Relaxed point defects in Hf3ScAlMoN6 (C2)

Each is one defect in a periodic cell, named by the atoms that it adds and removes. Nearby atoms may have rearranged, and its site needn't be the most stable one. Unless it was free, the lattice is the bulk crystal's, which may come from another functional.

One interstitial H atom (Al4HHf12Mo4N24Sc4), relaxed in r2SCAN with the lattice free:
49
Lattice="-4.4549 -4.6632 5.1763 -8.9259 0.0464 10.3807 -1.8128 9.3447 -10.3346" pbc="T T T"
Hf -2.718 7.793 -7.772
N -1.913 6.199 -6.394
N -4.398 7.682 -6.358
Al -3.583 6.228 -5.157
Sc -6.255 7.848 -5.159
N -2.725 4.743 -3.912
N -5.305 6.243 -3.899
Hf -1.745 3.142 -2.568
Mo -4.527 4.592 -2.556
Hf -7.133 6.325 -2.564
H -5.345 3.26 -1.992
N -0.951 1.563 -1.259
N -3.428 3.002 -1.165
N -9.006 6.258 -1.244
N -6.278 4.874 -1.127
Hf -5.35 0.017 0.015
Al -2.671 1.561 0.017
Sc -5.356 3.191 0.016
Hf -8.042 4.705 0.038
N -9.925 7.666 1.133
N -1.794 0.078 1.221
N -4.404 1.602 1.249
N -7.227 2.998 1.19
N -9.844 4.782 1.266
Mo -3.624 -0.103 2.577
Hf -6.22 1.654 2.592
Hf -8.905 3.188 2.618
Mo -11.693 4.616 2.614
N -8.103 1.567 3.915
N -5.347 0.113 3.986
N -10.64 3.058 3.992
N -13.42 4.806 4.006
Hf -7.106 0.029 5.223
Al -9.838 1.596 5.217
Sc -12.5 3.205 5.178
N -6.31 -1.681 6.367
N -8.935 0.107 6.426
N -9.018 3.006 6.37
N -11.565 1.639 6.462
Hf -7.999 -1.502 7.775
Mo -10.786 -0.064 7.778
Hf -13.364 1.671 7.781
N -9.738 -1.629 9.154
N -12.51 0.146 9.18
Al -8.905 -3.086 10.342
Sc -11.606 -1.469 10.354
Hf -8.926 0.036 10.358
N -10.645 -3.033 11.611
Hf -12.48 -3.003 12.961
